Relaxed point defects in ThPdSe2 (P21/c)

Each is one defect in a periodic cell, named by the atoms that it adds and removes. Nearby atoms may have rearranged, and its site needn't be the most stable one. Unless it was free, the lattice is the bulk crystal's, which may come from another functional.

One Se vacancy (Pd16Se31Th16), relaxed in r2SCAN:
63
Lattice="-5.7544 7.58 -7.3663 -5.7544 -7.58 -7.3663 -7.3639 -7.58 7.1641" pbc="T T T"
Se -9.169 -1.701 -11.072
Pd -11.821 -1.166 -10.877
Se -12.912 -3.091 -9.655
Th -10.168 -4.169 -9.594
Se -11.269 0.703 -9.079
Th -7.489 -0.346 -8.961
Pd -12.38 -5.171 -7.702
Se -15.02 -5.492 -7.553
Se -8.495 -5.511 -7.442
Se -9.529 -2.077 -7.447
Se -8.48 2.074 -7.427
Pd -12.167 -2.385 -7.323
Pd -5.848 -5.244 -7.005
Th -17.13 -7.14 -6.059
Se -6.662 -0.819 -6.053
Se -13.328 -8.225 -5.966
Th -10.549 -7.206 -5.964
Th -10.558 0.387 -5.975
Se -6.804 -8.281 -5.879
Se -11.617 -4.451 -5.386
Th -14.385 -3.407 -5.424
Th -7.809 -3.45 -5.264
Th -7.895 4.163 -5.272
Pd -4.765 -3.623 -5.157
Se -5.133 3.156 -5.235
Pd -6.01 -5.879 -4.236
Pd -12.803 -6.183 -4.052
Pd -6.282 1.273 -4.06
Se -15.445 -5.834 -3.932
Se -9.967 -9.286 -3.798
Se -8.87 -5.885 -3.789
Se -3.402 -1.756 -3.81
Se -9.947 -1.694 -3.82
Se -8.914 1.707 -3.781
Pd -6.062 -1.47 -3.653
Pd -12.619 -8.96 -3.629
Pd -12.574 -1.359 -3.648
Se -13.738 -3.136 -2.376
Th -10.996 -11.723 -2.292
Th -4.429 -4.175 -2.257
Th -10.951 -4.149 -2.335
Se -13.73 -10.69 -2.229
Se -7.216 -3.143 -2.217
Se -12.054 -6.929 -1.733
Se -5.511 0.648 -1.698
Th -8.309 -7.952 -1.622
Th -8.273 -0.395 -1.642
Se -12.175 0.794 -1.645
Th -1.731 -0.407 -1.533
Pd -13.195 -5.179 -0.402
Pd -6.667 -5.206 -0.284
Se -10.4 -9.69 -0.164
Se -10.354 -2.067 -0.171
Se -9.3 -5.471 -0.147
Pd -12.994 -2.408 -0.069
Se -3.811 -2.088 -0.088
Pd -6.44 -2.423 0.096
Th -11.38 -7.167 1.283
Se -7.569 -8.218 1.388
Se -5.899 -4.444 2.02
Th -8.666 -3.389 2.056
Pd -7.076 -6.18 3.345
Se -9.711 -5.888 3.484
